Relaxed structures: LaScB2O6

In LaScB2O6, one Sc atom in 4 was replaced by Y or Hf. All runs used one cell of 40 atoms, in which the atoms and the lattice relaxed.

Y substituting for Sc in LaScB2O6 (R-3), 1 in 4, relaxed in r2SCAN:
{"group": "R-3", "cell": {"a": 10.002, "c": 16.741}, "sites": [["B", "6c", 0, 0, 0.2601], ["B", "18f", 0.0057, 0.5027, 0.2567], ["La", "3b", 0, 0, 0.5], ["La", "9d", 0, 0.5, 0.5], ["O", "18f", 0.0175, 0.8157, 0.5909], ["O", "18f", 0.0182, 0.3105, 0.5899], ["O", "18f", 0.0194, 0.8727, 0.2579], ["O", "18f", 0.0433, 0.1931, 0.0826], ["Sc", "9e", 0, 0.5, 0], ["Y", "3a", 0, 0, 0]]}

Y substituting for Sc in LaScB2O6 (R-3), 1 in 4, relaxed in PBEsol:
{"group": "R-3", "cell": {"a": 9.967, "c": 16.632}, "sites": [["B", "6c", 0, 0, 0.24], ["B", "18f", 0.0057, 0.5026, 0.7566], ["La", "3a", 0, 0, 0], ["La", "9e", 0, 0.5, 0], ["O", "18f", 0.017, 0.8166, 0.0908], ["O", "18f", 0.0177, 0.3114, 0.0897], ["O", "18f", 0.0184, 0.8712, 0.7577], ["O", "18f", 0.0419, 0.1926, 0.5827], ["Sc", "9d", 0, 0.5, 0.5], ["Y", "3b", 0, 0, 0.5]]}

Hf substituting for Sc in LaScB2O6 (R-3), 1 in 4, spin-polarized, relaxed in r2SCAN:
{"group": "R-3", "cell": {"a": 10.001, "c": 16.554}, "sites": [["B", "6c", 0, 0, 0.2423], ["B", "18f", 0.0013, 0.4997, 0.7588], ["Hf", "3b", 0, 0, 0.5], ["La", "3a", 0, 0, 0], ["La", "9e", 0, 0.5, 0], ["O", "18f", 0.0199, 0.3132, 0.0905], ["O", "18f", 0.0202, 0.8115, 0.0891], ["O", "18f", 0.0235, 0.8756, 0.7553], ["O", "18f", 0.0416, 0.1856, 0.5752], ["Sc", "9d", 0, 0.5, 0.5]]}

Hf substituting for Sc in LaScB2O6 (R-3), 1 in 4, spin-polarized, relaxed in PBEsol:
{"group": "R-3", "cell": {"a": 9.97, "c": 16.434}, "sites": [["B", "6c", 0, 0, 0.2423], ["B", "18f", 0.0017, 0.5, 0.7587], ["Hf", "3b", 0, 0, 0.5], ["La", "3a", 0, 0, 0], ["La", "9e", 0, 0.5, 0], ["O", "18f", 0.0192, 0.3138, 0.0903], ["O", "18f", 0.0194, 0.8124, 0.0891], ["O", "18f", 0.0224, 0.8741, 0.7553], ["O", "18f", 0.0403, 0.1855, 0.5755], ["Sc", "9d", 0, 0.5, 0.5]]}
